Relaxed point defects in Cd5Te4Se (I-4)

Each is one defect in a periodic cell, named by the atoms that it adds and removes. Nearby atoms may have rearranged, and its site needn't be the most stable one. Unless it was free, the lattice is the bulk crystal's, which may come from another functional.

Cd in place of one Te atom (Cd26Se5Te19, charge -1, atomic moments summing to 0.5 μB), relaxed in r2SCAN+rVV10:
50
Lattice="0 10.1646 0 -10.1646 0 0 -5.0823 5.0823 16.0889" pbc="T T T"
Te -2.054 6.088 0.037
Cd -7.647 4.16 0.08
Te -6.024 8.16 0.051
Cd -9.66 2.368 1.017
Cd -0.981 8.221 1.54
Cd -5.126 10.326 1.607
Cd -3.151 4.171 1.794
Cd -6.919 6.101 1.802
Te -7.368 1.277 2.908
Te -9.111 7.235 3.24
Te -3.049 9.208 3.21
Te -11.202 3.063 3.31
Se -5.019 5.136 3.394
Cd -6.11 3.067 4.675
Cd -10.12 5.16 4.84
Cd -4.053 7.135 4.829
Cd -8.171 9.421 4.757
Cd -1.943 11.136 4.951
Te -4.098 2.055 6.413
Te -6.166 8.158 6.399
Se -10.113 10.199 6.443
Te -8.081 4.068 6.459
Te -12.191 6.126 6.498
Cd -11.06 8.238 7.974
Cd -5.041 10.131 8.049
Cd -9.189 12.151 8.004
Cd -3.134 4.088 8.12
Cd -6.971 6.047 8.142
Te -7.082 11.221 9.643
Se -5.065 4.987 9.709
Te -9.102 7.113 9.658
Te -13.139 9.123 9.671
Te -11.24 13.119 9.685
Cd -10.145 5.029 11.249
Cd -4.007 6.957 11.165
Cd -8.124 9.203 11.291
Cd -5.865 13.143 11.347
Cd -12.205 11.126 11.472
Te -6.097 7.961 12.779
Se -10.078 10.168 12.778
Te -8.08 14.112 12.83
Te -12.182 6.011 12.914
Te -14.295 11.839 13.194
Cd -11.011 8.221 14.336
Cd -9.195 12.063 14.425
Cd -6.996 5.901 14.519
Cd -13.272 14.097 14.54
Cd -5.194 9.371 15.054
Te -8.98 7.179 16.069
Se -15.201 15.17 16.06

Cd in place of one Te atom (Cd26Se5Te19, charge -3, atomic moments summing to 0.5 μB), relaxed in r2SCAN+rVV10:
50
Lattice="0 10.1646 0 -10.1646 0 0 -5.0823 5.0823 16.0889" pbc="T T T"
Te -6.086 8.105 0.073
Cd -9.953 2.484 0.82
Cd -7.386 3.577 0.832
Cd -1.068 8.078 1.423
Cd -5.142 10.335 1.547
Cd -3.209 4.188 1.666
Cd -7.105 6.034 1.786
Te -7.333 1.259 2.973
Te -3.058 9.192 3.151
Te -1.142 3.05 3.299
Te -9.187 7.317 3.271
Se -4.981 5.216 3.376
Cd -6.021 3.113 4.625
Cd -10.122 5.135 4.759
Cd -3.988 7.136 4.845
Cd -8.087 9.418 4.819
Cd -1.951 11.09 4.92
Te -4.088 2.035 6.43
Te -8.071 4.058 6.394
Te -6.106 8.144 6.447
Se -10.131 10.172 6.442
Te -12.131 6.124 6.521
Cd -9.175 12.136 7.948
Cd -11.075 8.256 8.026
Cd -3.135 4.095 8.107
Cd -7 6.042 8.115
Cd -5.057 10.156 8.117
Te -11.206 13.141 9.635
Se -5.096 4.987 9.655
Te -9.088 7.132 9.686
Te -13.151 9.125 9.729
Te -7.126 11.238 9.678
Cd -4.111 6.929 11.188
Cd -10.137 5.027 11.264
Cd -8.116 9.202 11.38
Cd -5.896 13.216 11.361
Cd -12.127 11.173 11.465
Se -10.073 10.202 12.834
Te -12.208 5.994 12.859
Te -6.045 8.069 12.858
Te -8.106 14.143 12.888
Te -14.266 11.913 13.11
Cd -11.603 8.5 14.286
Cd -13.302 14.146 14.547
Cd -7.058 6.023 14.555
Cd -9.12 12.05 14.552
Cd -14.34 9.36 14.799
Te -9.2 7.256 15.936
Te -6.946 10.985 15.962
Se -5.119 15.136 16.064

One interstitial Cd atom (Cd51Se10Te40, charge +2), relaxed in r2SCAN+rVV10:
101
Lattice="-10.1646 -10.1646 -6.4356 -15.2469 5.0823 -3.2178 10.1646 0 -12.8711" pbc="T T T"
Se -15.219 -5.095 -22.494
Cd -10.162 -5.083 -20.912
Te -4.083 -8.074 -19.292
Te -8.099 -6.101 -19.3
Te -12.228 -4.068 -19.3
Cd 0.973 -8.211 -17.758
Cd -11.132 -1.96 -17.814
Cd -5.081 0.004 -17.69
Cd -13.292 -6.061 -17.629
Cd -3.103 -6.044 -17.596
Cd -17.218 -4.118 -17.624
Cd -7.039 -4.106 -17.631
Te -11.209 -7.189 -16.104
Te -1.02 -7.149 -16.079
Se -15.26 -5.113 -16.11
Se -5.077 -5.053 -16.105
Te -9.124 -2.979 -16.106
Te 1.021 -3.008 -16.086
Te -13.155 -1 -16.101
Te -3.019 -1.008 -16.08
Te -7.151 1.03 -16.093
Cd -5.884 -7.128 -14.725
Cd -14.44 -3.042 -14.727
Cd -10.165 -5.084 -14.633
Cd -4.089 -3.114 -14.575
Cd 6.049 -3.13 -14.567
Cd -6.043 3.101 -14.553
Cd -20.333 -5.096 -14.48
Cd -0.006 -5.068 -14.488
Cd 1.952 -0.965 -14.386
Cd -8.199 -0.946 -14.392
Cd -12.128 0.997 -14.383
Cd -1.952 0.97 -14.378
Te -4.059 -8.096 -12.852
Te -8.07 -6.155 -12.894
Te -18.266 -6.1 -12.872
Te -2.065 -4.058 -12.872
Te -12.26 -4.012 -12.892
Te -16.262 -2.073 -12.851
Te -6.098 -2.057 -12.894
Te 4.057 -2.067 -12.884
Se -10.152 0.032 -12.888
Se 0 -0.005 -12.872
Te -4.06 2.049 -12.862
Te -8.098 4.06 -12.879
Cd -0.966 -1.958 -11.364
Cd 0.962 1.957 -11.382
Cd -9.172 -8.35 -11.329
Cd -10.164 -5.089 -11.259
Cd -11.16 -1.815 -11.329
Cd -15.243 0.022 -11.266
Cd -5.067 -0.014 -11.252
Cd 5.073 -0.02 -11.263
Cd -9.204 1.982 -11.349
Cd -13.432 -6.075 -11.183
Cd -3.098 -6.042 -11.178
Cd -17.229 -4.115 -11.169
Cd -6.899 -4.093 -11.183
Te 1.018 -3.008 -9.661
Te -3.006 -1.034 -9.658
Te -7.157 1.012 -9.672
Te 2.983 1.001 -9.66
Te -11.187 3.013 -9.65
Te -7.135 -9.157 -9.624
Te -11.238 -7.18 -9.618
Se -15.278 -5.062 -9.629
Se -5.047 -5.106 -9.632
Te -19.305 -3.016 -9.642
Te -9.097 -2.99 -9.623
Te -13.195 -0.998 -9.624
Cd -6.029 -7.055 -8.125
Cd -16.244 -7.042 -8.139
Cd -14.302 -3.103 -8.129
Cd -4.085 -3.125 -8.139
Cd -6.078 3.122 -8.135
Cd -1.966 0.943 -7.957
Cd -10.162 -5.085 -7.88
Cd -18.376 -0.969 -7.949
Cd 1.958 -0.998 -7.942
Cd -12.123 0.999 -7.936
Cd -8.124 -0.807 -7.791
Te -4.075 2.048 -6.46
Te -8.057 -6.127 -6.409
Te -2.068 -4.073 -6.433
Te -12.265 -4.024 -6.418
Te -16.275 -2.052 -6.431
Te -6.077 -2.092 -6.421
Se -10.186 0.016 -6.407
Se -0.019 -0.034 -6.448
Te -14.226 2.068 -6.424
Cd -0.959 -1.99 -4.914
Cd -11.136 -1.942 -4.883
Cd -9.199 1.984 -4.897
Cd -5.094 0.01 -4.804
Cd -7.044 -4.111 -4.702
Cd -13.28 4.087 -4.72
Se -5.078 -5.079 -3.216
Te -3.008 -1.029 -3.233
Te -7.161 1.023 -3.216
Te -11.186 3.013 -3.2
Cd -2.039 0.797 -1.359

Te in place of one Cd atom (Cd49Se10Te41, charge +2), relaxed in r2SCAN+rVV10:
100
Lattice="-10.1646 -10.1646 -6.4356 -15.2469 5.0823 -3.2178 10.1646 0 -12.8711" pbc="T T T"
Te -4.057 -8.119 -19.314
Te -8.09 -6.106 -19.309
Te -12.233 -4.088 -19.297
Cd 1.059 -8.252 -17.854
Cd -11.045 -2.01 -17.862
Cd -3.226 -6.002 -17.682
Cd -13.28 -6.085 -17.594
Cd -7.062 -4.106 -17.617
Cd -17.25 -4.207 -17.526
Te -1.097 -7.25 -16.166
Te 1.087 -2.924 -16.151
Te -11.186 -7.163 -16.08
Se -15.241 -5.11 -16.085
Se -5.113 -5.094 -16.087
Te -9.146 -3.014 -16.063
Te -3.009 -0.996 -16.078
Te -7.14 1.012 -16.084
Te -13.076 -1.092 -16.005
Cd -4.205 -3.077 -14.657
Cd -6.084 -7.054 -14.572
Cd 6.092 -3.12 -14.575
Cd -6.041 3.114 -14.581
Cd -20.335 -5.092 -14.466
Cd -10.162 -5.104 -14.475
Te 0.001 -5.094 -14.474
Cd -14.327 -3.222 -14.492
Cd -8.183 -0.968 -14.379
Cd -1.957 1.006 -14.383
Cd 2.004 -0.879 -14.303
Cd -12.082 1.056 -14.314
Te -4.08 -8.095 -12.876
Te -18.255 -6.097 -12.869
Te -8.098 -6.11 -12.865
Te -12.216 -4.061 -12.861
Te 4.086 -2.077 -12.878
Se -10.151 -0.013 -12.871
Se -0.007 0.021 -12.865
Te -4.065 2.067 -12.872
Te -8.089 4.051 -12.885
Te -2.172 -3.984 -12.8
Te -16.265 -2.063 -12.841
Te -6.096 -2.079 -12.846
Cd -9.196 -8.214 -11.355
Cd -11.135 -1.954 -11.339
Cd -0.919 -1.867 -11.272
Cd -5.086 0.015 -11.257
Cd -9.198 1.958 -11.347
Cd 0.976 1.98 -11.342
Cd -13.296 -6.056 -11.168
Cd -7.053 -4.128 -11.163
Cd -15.246 -0.002 -11.214
Cd 5.076 0.002 -11.247
Cd -3.158 -6.135 -11.105
Cd -17.212 -4.125 -11.148
Te -7.156 -9.143 -9.654
Te -11.19 -7.155 -9.667
Se -15.246 -5.087 -9.65
Te -9.14 -3.011 -9.655
Te -7.156 1.019 -9.654
Te 3.005 1.01 -9.654
Te -11.18 3.013 -9.651
Se -5.085 -5.073 -9.647
Te -19.31 -3.009 -9.647
Te 1.02 -3.023 -9.621
Te -13.167 -1.021 -9.638
Te -3.032 -1.025 -9.642
Cd -6.037 -7.056 -8.148
Cd -16.215 -7.04 -8.139
Cd -20.315 -5.088 -8.053
Cd -10.166 -5.09 -8.08
Cd -14.29 -3.121 -8.146
Cd -4.114 -3.129 -8.117
Cd -6.059 3.1 -8.12
Cd -12.112 -9.194 -7.971
Cd -18.348 -0.978 -7.955
Cd -8.211 -0.968 -7.961
Cd 1.964 -0.96 -7.926
Cd -12.119 0.979 -7.946
Cd -1.952 0.965 -7.938
Te -8.1 -6.105 -6.459
Te -12.224 -4.066 -6.456
Te -2.075 -4.055 -6.423
Te -16.261 -2.073 -6.427
Te -6.111 -2.053 -6.429
Se -20.305 0.002 -6.427
Se -10.152 0.007 -6.432
Se -0.001 -0.004 -6.431
Te -14.22 2.071 -6.435
Te -4.057 2.067 -6.436
Cd -11.22 -1.917 -4.981
Cd -0.957 -1.959 -4.917
Cd -9.198 1.976 -4.919
Cd -6.947 -4.17 -4.801
Cd -15.247 0.009 -4.841
Cd -5.059 0.004 -4.82
Cd -13.285 4.112 -4.742
Te -3 -1.024 -3.219
Te -7.15 1.015 -3.231
Te -11.186 3.021 -3.223
Se -0.007 -0.006 -0.006

One Cd vacancy (Cd49Se10Te40, charge -2), relaxed in r2SCAN+rVV10:
99
Lattice="-10.1646 -10.1646 -6.4356 -15.2469 5.0823 -3.2178 10.1646 0 -12.8711" pbc="T T T"
Cd -10.174 -5.055 -20.896
Se -0.002 -10.148 -19.292
Te -4.045 -8.066 -19.273
Te -8.089 -6.103 -19.302
Te -12.238 -4.022 -19.308
Cd 0.831 -8.156 -17.69
Cd -17.133 -3.992 -17.72
Cd -11.251 -1.889 -17.674
Cd -5.056 -0.023 -17.673
Cd -13.285 -6.02 -17.621
Cd -7.015 -4.123 -17.574
Cd -2.997 -6.118 -17.476
Te -13.417 -0.865 -16.286
Te -11.181 -7.157 -16.101
Se -15.246 -5.054 -16.105
Se -5.056 -5.084 -16.073
Se 5.06 -5.087 -16.076
Te -9.156 -3.013 -16.1
Te -2.998 -1.062 -16.084
Te -7.153 1.016 -16.09
Te -0.869 -6.908 -15.897
Te 0.874 -3.262 -15.892
Cd -14.213 -2.991 -14.704
Cd -6.02 -7.053 -14.567
Cd 6.024 -3.124 -14.561
Cd -6.063 3.131 -14.569
Cd -20.316 -5.057 -14.504
Cd -10.167 -5.08 -14.477
Cd -3.995 -3.196 -14.456
Cd 1.893 -1.091 -14.506
Cd -12.162 0.828 -14.492
Cd -8.204 -0.987 -14.379
Cd -1.956 0.943 -14.402
Te -1.83 -4.215 -13.066
Te -4.022 -8.086 -12.874
Te -18.256 -6.094 -12.871
Te -8.092 -6.11 -12.869
Te -12.26 -4.04 -12.905
Te -16.266 -2.06 -12.932
Te -6.087 -2.083 -12.871
Te 4.027 -2.077 -12.877
Se -10.176 -0.003 -12.883
Se 0.004 -0.031 -12.888
Te -4.058 2.067 -12.872
Te -8.095 4.084 -12.861
Cd -1.032 -2.09 -11.485
Cd -11.132 -1.967 -11.361
Cd 0.968 1.925 -11.383
Cd -9.201 1.96 -11.371
Cd -9.203 -8.211 -11.348
Cd -3.081 -5.907 -11.268
Cd -15.241 -0.009 -11.316
Cd -5.078 -0.01 -11.252
Cd 5.079 -0.02 -11.291
Cd -13.284 -6.035 -11.186
Cd -17.178 -4.068 -11.196
Cd -7.04 -4.11 -11.153
Te -7.145 -9.136 -9.65
Se -15.243 -5.076 -9.655
Se -5.07 -5.087 -9.66
Te -19.297 -3.008 -9.661
Te 1.02 -3.03 -9.71
Te -2.992 -1.057 -9.677
Te -13.183 -1.024 -9.657
Te 3.015 1.017 -9.655
Te -11.187 -7.134 -9.645
Te -9.153 -3.022 -9.635
Te -7.158 1.023 -9.648
Te -11.191 3.008 -9.648
Cd -6.045 3.158 -8.161
Cd -16.2 -7.044 -8.131
Cd -6.07 -7.01 -8.112
Cd -14.241 -3.14 -8.106
Cd -4.125 -3.125 -8.128
Cd -10.162 -5.084 -7.975
Cd 1.944 -1.013 -7.99
Cd -1.958 0.947 -7.975
Cd -12.132 -9.182 -7.936
Cd -18.394 -0.96 -7.928
Cd -8.196 -0.977 -7.931
Cd -12.106 0.95 -7.94
Te -8.092 -6.105 -6.384
Te -12.228 -4.063 -6.38
Te -2.059 -4.078 -6.444
Te -16.27 -2.074 -6.435
Te -6.118 -2.102 -6.401
Se -10.158 -0.016 -6.41
Se 0.004 -0.011 -6.439
Te -14.216 2.067 -6.424
Te -4.06 2.067 -6.45
Cd -0.967 -1.975 -4.918
Cd -9.18 1.962 -4.92
Cd -10.987 -2.013 -4.814
Cd -5.09 -0.004 -4.834
Cd -13.29 4.131 -4.719
Cd -7.165 -4.054 -4.603
Te -3.009 -1.021 -3.215
Te -7.151 1.008 -3.205
Te -11.178 3.021 -3.212
